Relaxed structures from a DFT study of RuH(PF2)2(PF3)2 adsorbed on Ru(0001)

They can include metastable forms and reference structures, such as a clean host or a free molecule. Learned potentials proposed many of the starting structures, and made any amorphous part.

A slab (F10HP4Ru101), relaxed in rev-vdW-DF2 with the first 50 atoms held:
116
Lattice="13.5531 0 0 -6.7765 11.7373 0 0 0 25" pbc="T T F"
Ru 0 1.565 6
Ru 2.711 1.565 6
Ru 5.421 1.565 6
Ru 8.132 1.565 6
Ru 10.842 1.565 6
Ru -1.355 3.912 6
Ru 1.355 3.912 6
Ru 4.066 3.912 6
Ru 6.777 3.912 6
Ru 9.487 3.912 6
Ru -2.711 6.26 6
Ru 0 6.26 6
Ru 2.711 6.26 6
Ru 5.421 6.26 6
Ru 8.132 6.26 6
Ru -4.066 8.607 6
Ru -1.355 8.607 6
Ru 1.355 8.607 6
Ru 4.066 8.607 6
Ru 6.776 8.607 6
Ru -5.421 10.955 6
Ru -2.711 10.955 6
Ru 0 10.955 6
Ru 2.711 10.955 6
Ru 5.421 10.955 6
Ru 1.355 0.782 8.138
Ru 4.066 0.782 8.138
Ru 6.777 0.782 8.138
Ru 9.487 0.782 8.138
Ru 12.198 0.782 8.138
Ru 0 3.13 8.138
Ru 2.711 3.13 8.138
Ru 5.421 3.13 8.138
Ru 8.132 3.13 8.138
Ru 10.843 3.13 8.138
Ru -1.355 5.477 8.138
Ru 1.355 5.477 8.138
Ru 4.066 5.477 8.138
Ru 6.777 5.477 8.138
Ru 9.487 5.477 8.138
Ru -2.711 7.825 8.138
Ru 0 7.825 8.138
Ru 2.711 7.825 8.138
Ru 5.421 7.825 8.138
Ru 8.132 7.825 8.138
Ru -4.066 10.172 8.138
Ru -1.355 10.172 8.138
Ru 1.355 10.172 8.138
Ru 4.066 10.172 8.138
Ru 6.777 10.172 8.138
Ru -0.001 1.538 10.244
Ru 2.716 1.559 10.28
Ru 5.422 1.565 10.272
Ru 8.131 1.564 10.278
Ru 10.841 1.564 10.271
Ru -1.363 3.908 10.25
Ru 1.362 3.917 10.274
Ru 4.068 3.915 10.283
Ru 6.774 3.91 10.278
Ru 9.488 3.916 10.289
Ru -2.728 6.274 10.258
Ru 0.014 6.274 10.263
Ru 2.707 6.268 10.273
Ru 5.42 6.258 10.281
Ru 8.12 6.264 10.269
Ru -4.072 8.61 10.281
Ru -1.358 8.612 10.262
Ru 1.36 8.612 10.259
Ru 4.068 8.607 10.287
Ru 6.776 8.606 10.282
Ru -5.424 10.952 10.28
Ru -2.706 10.955 10.278
Ru -0.003 10.953 10.274
Ru 2.715 10.96 10.281
Ru 5.416 10.953 10.259
Ru 1.386 0.757 12.336
Ru 4.077 0.767 12.338
Ru 6.782 0.78 12.341
Ru 9.468 0.773 12.345
Ru 0.043 3.137 12.3
Ru 2.746 3.125 12.346
Ru 5.431 3.127 12.338
Ru 8.125 3.124 12.342
Ru -1.358 5.484 12.335
Ru 4.065 5.486 12.343
Ru 6.772 5.473 12.342
Ru -2.736 7.847 12.334
Ru 2.731 7.837 12.341
Ru 5.417 7.82 12.343
Ru 8.131 7.831 12.342
Ru -4.067 10.177 12.338
Ru -1.35 10.177 12.341
Ru 1.355 10.178 12.339
Ru 4.063 10.179 12.341
Ru 6.78 10.168 12.341
Ru 12.215 0.817 12.412
Ru 10.838 3.138 12.386
Ru 1.332 5.428 12.4
Ru 9.432 5.498 12.358
Ru 0 7.811 12.394
H -2.71 4.757 13.405
P -0.891 1.966 14.393
P -0.247 6.726 14.416
Ru -0.328 4.349 14.593
F 2.594 2.967 15.095
F -1.571 7.334 15.162
F 0.217 1.149 15.258
F 11.447 1.668 15.424
F 0.778 7.324 15.51
P 1.544 4.029 15.66
F 2.562 5.202 15.895
F 10.482 4.754 16.367
P -1.516 4.54 16.478
F 1.514 3.479 17.136
F -1.512 3.373 17.529
F -1.178 5.711 17.47

A slab (F10HP4Ru101), relaxed in rev-vdW-DF2 with the first 50 atoms held:
116
Lattice="13.5531 0 0 -6.7765 11.7373 0 0 0 25" pbc="T T F"
Ru 0 1.565 6
Ru 2.711 1.565 6
Ru 5.421 1.565 6
Ru 8.132 1.565 6
Ru 10.842 1.565 6
Ru -1.355 3.912 6
Ru 1.355 3.912 6
Ru 4.066 3.912 6
Ru 6.777 3.912 6
Ru 9.487 3.912 6
Ru -2.711 6.26 6
Ru 0 6.26 6
Ru 2.711 6.26 6
Ru 5.421 6.26 6
Ru 8.132 6.26 6
Ru -4.066 8.607 6
Ru -1.355 8.607 6
Ru 1.355 8.607 6
Ru 4.066 8.607 6
Ru 6.776 8.607 6
Ru -5.421 10.955 6
Ru -2.711 10.955 6
Ru 0 10.955 6
Ru 2.711 10.955 6
Ru 5.421 10.955 6
Ru 1.355 0.782 8.138
Ru 4.066 0.782 8.138
Ru 6.777 0.782 8.138
Ru 9.487 0.782 8.138
Ru 12.198 0.782 8.138
Ru 0 3.13 8.138
Ru 2.711 3.13 8.138
Ru 5.421 3.13 8.138
Ru 8.132 3.13 8.138
Ru 10.843 3.13 8.138
Ru -1.355 5.477 8.138
Ru 1.355 5.477 8.138
Ru 4.066 5.477 8.138
Ru 6.777 5.477 8.138
Ru 9.487 5.477 8.138
Ru -2.711 7.825 8.138
Ru 0 7.825 8.138
Ru 2.711 7.825 8.138
Ru 5.421 7.825 8.138
Ru 8.132 7.825 8.138
Ru -4.066 10.172 8.138
Ru -1.355 10.172 8.138
Ru 1.355 10.172 8.138
Ru 4.066 10.172 8.138
Ru 6.777 10.172 8.138
Ru 0 1.57 10.281
Ru 2.711 1.564 10.275
Ru 5.418 1.567 10.276
Ru 8.13 1.57 10.278
Ru 10.843 1.563 10.274
Ru -1.359 3.917 10.276
Ru 1.352 3.909 10.277
Ru 4.069 3.911 10.278
Ru 6.776 3.913 10.277
Ru 9.482 3.914 10.274
Ru -2.711 6.261 10.271
Ru -0.007 6.26 10.273
Ru 2.704 6.263 10.28
Ru 5.423 6.261 10.277
Ru 8.127 6.258 10.275
Ru -4.068 8.604 10.282
Ru -1.363 8.604 10.28
Ru 1.361 8.622 10.253
Ru 4.074 8.603 10.258
Ru 6.774 8.61 10.278
Ru 0.001 10.947 10.282
Ru -5.418 10.953 10.281
Ru -2.719 10.959 10.277
Ru 2.708 10.963 10.256
Ru 5.432 10.96 10.252
Ru 1.357 0.783 12.339
Ru 4.062 0.786 12.338
Ru 6.772 0.792 12.335
Ru 9.469 0.809 12.337
Ru 12.204 0.793 12.334
Ru -0.004 3.122 12.339
Ru 2.71 3.131 12.338
Ru 5.421 3.128 12.342
Ru 8.132 3.13 12.34
Ru 10.84 3.13 12.336
Ru -1.382 5.45 12.348
Ru 1.368 5.424 12.334
Ru 4.072 5.457 12.337
Ru 6.772 5.48 12.344
Ru 9.483 5.473 12.34
Ru -2.753 7.823 12.341
Ru 5.442 7.805 12.339
Ru 8.125 7.823 12.341
Ru -4.074 10.173 12.343
Ru -1.39 10.194 12.339
Ru 6.786 10.171 12.337
Ru 2.724 7.796 12.368
Ru 1.348 10.186 12.361
Ru 4.079 10.192 12.369
Ru -0.029 7.816 12.452
H 2.508 7.455 14.099
P 3.39 10.033 14.514
P -0.286 7.176 14.564
Ru 1.408 8.767 14.733
F 0.08 5.749 15.209
F -1.411 10.403 15.251
F 3.315 11.427 15.324
F -1.603 7.398 15.441
F 7.236 0.122 15.523
F 4.516 9.374 15.474
P 0.128 10.324 15.638
F 3.157 6.822 16.732
P 2.081 7.966 16.702
F -0.079 10.288 17.203
F 1.015 7.305 17.653
F 2.732 8.938 17.749

A slab (F10HP4Ru101), relaxed in rev-vdW-DF2 with the first 50 atoms held:
116
Lattice="13.5531 0 0 -6.7765 11.7373 0 0 0 25" pbc="T T F"
Ru 0 1.565 6
Ru 2.711 1.565 6
Ru 5.421 1.565 6
Ru 8.132 1.565 6
Ru 10.842 1.565 6
Ru -1.355 3.912 6
Ru 1.355 3.912 6
Ru 4.066 3.912 6
Ru 6.777 3.912 6
Ru 9.487 3.912 6
Ru -2.711 6.26 6
Ru 0 6.26 6
Ru 2.711 6.26 6
Ru 5.421 6.26 6
Ru 8.132 6.26 6
Ru -4.066 8.607 6
Ru -1.355 8.607 6
Ru 1.355 8.607 6
Ru 4.066 8.607 6
Ru 6.776 8.607 6
Ru -5.421 10.955 6
Ru -2.711 10.955 6
Ru 0 10.955 6
Ru 2.711 10.955 6
Ru 5.421 10.955 6
Ru 1.355 0.782 8.138
Ru 4.066 0.782 8.138
Ru 6.777 0.782 8.138
Ru 9.487 0.782 8.138
Ru 12.198 0.782 8.138
Ru 0 3.13 8.138
Ru 2.711 3.13 8.138
Ru 5.421 3.13 8.138
Ru 8.132 3.13 8.138
Ru 10.843 3.13 8.138
Ru -1.355 5.477 8.138
Ru 1.355 5.477 8.138
Ru 4.066 5.477 8.138
Ru 6.777 5.477 8.138
Ru 9.487 5.477 8.138
Ru -2.711 7.825 8.138
Ru 0 7.825 8.138
Ru 2.711 7.825 8.138
Ru 5.421 7.825 8.138
Ru 8.132 7.825 8.138
Ru -4.066 10.172 8.138
Ru -1.355 10.172 8.138
Ru 1.355 10.172 8.138
Ru 4.066 10.172 8.138
Ru 6.777 10.172 8.138
Ru -0.001 1.565 10.278
Ru 2.708 1.553 10.252
Ru 5.418 1.567 10.279
Ru 8.134 1.569 10.273
Ru 10.838 1.566 10.276
Ru -1.356 3.914 10.282
Ru 1.35 3.897 10.255
Ru 4.072 3.913 10.265
Ru 6.781 3.915 10.283
Ru 9.484 3.91 10.277
Ru -2.714 6.262 10.279
Ru -0.017 6.267 10.256
Ru 2.709 6.257 10.255
Ru 5.421 6.261 10.289
Ru 8.128 6.259 10.28
Ru -4.07 8.606 10.279
Ru -1.367 8.612 10.254
Ru 1.356 8.611 10.269
Ru 4.063 8.609 10.281
Ru 6.785 8.613 10.275
Ru -5.426 10.953 10.281
Ru -2.708 10.957 10.282
Ru -0.001 10.952 10.281
Ru 2.713 10.961 10.283
Ru 5.417 10.953 10.277
Ru 1.348 0.777 12.338
Ru 4.073 0.766 12.335
Ru 6.779 0.785 12.337
Ru 9.49 0.792 12.342
Ru 12.196 0.779 12.34
Ru -0.02 3.108 12.337
Ru 5.461 3.119 12.346
Ru 8.138 3.13 12.344
Ru 10.854 3.137 12.342
Ru -1.386 5.476 12.338
Ru 1.306 5.45 12.337
Ru 6.792 5.478 12.343
Ru 9.484 5.476 12.343
Ru -2.717 7.824 12.339
Ru 5.443 7.841 12.341
Ru 8.145 7.825 12.34
Ru -4.066 10.172 12.337
Ru -1.367 10.184 12.337
Ru 1.365 10.213 12.348
Ru 4.069 10.193 12.333
Ru 6.786 10.183 12.337
Ru 2.742 3.111 12.372
Ru 4.057 5.496 12.37
Ru 2.726 7.794 12.372
Ru 0.007 7.861 12.383
H 1.117 5.36 14.105
P 1.018 7.891 14.436
P 3.186 3.88 14.465
Ru 2.628 6.159 14.701
F 5.236 8.253 14.987
F 1.434 9.363 15.012
F 4.63 3.453 15.075
F 2.346 3.038 15.568
P 4.469 6.988 15.594
F -0.123 7.668 15.574
F 5.733 6.065 15.766
P 1.823 5.754 16.747
F 0.455 5.002 16.9
F 4.413 7.532 17.075
F 2.693 4.885 17.726
F 1.551 6.956 17.718

A slab (F10HP4Ru101), relaxed in rev-vdW-DF2 with the first 50 atoms held:
116
Lattice="13.5531 0 0 -6.7765 11.7373 0 0 0 25" pbc="T T F"
Ru 0 1.565 6
Ru 2.711 1.565 6
Ru 5.421 1.565 6
Ru 8.132 1.565 6
Ru 10.842 1.565 6
Ru -1.355 3.912 6
Ru 1.355 3.912 6
Ru 4.066 3.912 6
Ru 6.777 3.912 6
Ru 9.487 3.912 6
Ru -2.711 6.26 6
Ru 0 6.26 6
Ru 2.711 6.26 6
Ru 5.421 6.26 6
Ru 8.132 6.26 6
Ru -4.066 8.607 6
Ru -1.355 8.607 6
Ru 1.355 8.607 6
Ru 4.066 8.607 6
Ru 6.776 8.607 6
Ru -5.421 10.955 6
Ru -2.711 10.955 6
Ru 0 10.955 6
Ru 2.711 10.955 6
Ru 5.421 10.955 6
Ru 1.355 0.782 8.138
Ru 4.066 0.782 8.138
Ru 6.777 0.782 8.138
Ru 9.487 0.782 8.138
Ru 12.198 0.782 8.138
Ru 0 3.13 8.138
Ru 2.711 3.13 8.138
Ru 5.421 3.13 8.138
Ru 8.132 3.13 8.138
Ru 10.843 3.13 8.138
Ru -1.355 5.477 8.138
Ru 1.355 5.477 8.138
Ru 4.066 5.477 8.138
Ru 6.777 5.477 8.138
Ru 9.487 5.477 8.138
Ru -2.711 7.825 8.138
Ru 0 7.825 8.138
Ru 2.711 7.825 8.138
Ru 5.421 7.825 8.138
Ru 8.132 7.825 8.138
Ru -4.066 10.172 8.138
Ru -1.355 10.172 8.138
Ru 1.355 10.172 8.138
Ru 4.066 10.172 8.138
Ru 6.777 10.172 8.138
Ru 0.003 1.568 10.284
Ru 2.714 1.561 10.276
Ru 5.418 1.569 10.277
Ru 8.13 1.568 10.28
Ru 10.843 1.562 10.274
Ru -1.361 3.904 10.251
Ru 1.346 3.912 10.284
Ru 4.071 3.911 10.278
Ru 6.774 3.913 10.277
Ru 9.488 3.914 10.271
Ru -2.717 6.264 10.262
Ru -0.003 6.259 10.272
Ru 2.707 6.255 10.278
Ru 5.424 6.262 10.276
Ru 8.131 6.256 10.278
Ru -4.069 8.61 10.281
Ru -1.362 8.604 10.281
Ru 1.359 8.624 10.252
Ru 4.079 8.607 10.259
Ru 6.774 8.609 10.279
Ru -5.418 10.954 10.282
Ru -2.718 10.96 10.28
Ru -0.004 10.952 10.273
Ru 2.707 10.961 10.261
Ru 5.432 10.96 10.256
Ru 1.358 0.788 12.341
Ru 4.064 0.785 12.34
Ru 6.779 0.79 12.335
Ru 9.48 0.808 12.338
Ru 12.201 0.79 12.335
Ru -0.002 3.11 12.339
Ru 2.712 3.128 12.338
Ru 5.422 3.13 12.344
Ru 8.134 3.131 12.338
Ru 10.838 3.13 12.336
Ru 1.397 5.425 12.349
Ru 4.076 5.457 12.335
Ru 6.778 5.48 12.343
Ru 9.479 5.471 12.34
Ru -2.75 7.835 12.338
Ru 5.449 7.805 12.34
Ru 8.129 7.824 12.341
Ru -4.074 10.171 12.343
Ru -1.376 10.187 12.344
Ru 6.786 10.171 12.338
Ru -1.385 5.459 12.397
Ru 0.007 7.846 12.428
Ru 2.731 7.798 12.352
Ru 1.34 10.201 12.351
Ru 4.074 10.188 12.381
H 2.525 7.332 14.054
P -0.615 6.562 14.219
P 3.393 9.946 14.55
Ru 1.507 8.704 14.651
F -1.395 10.196 15.136
F 0.31 5.662 15.201
F -1.601 7.064 15.382
F 3.296 11.326 15.374
F 4.56 9.31 15.468
F 0.401 11.718 15.507
P 0.139 10.162 15.579
P 2.026 7.822 16.619
F 3.052 6.63 16.67
F -0.128 10.09 17.133
F 0.907 7.21 17.541
F 2.696 8.75 17.701
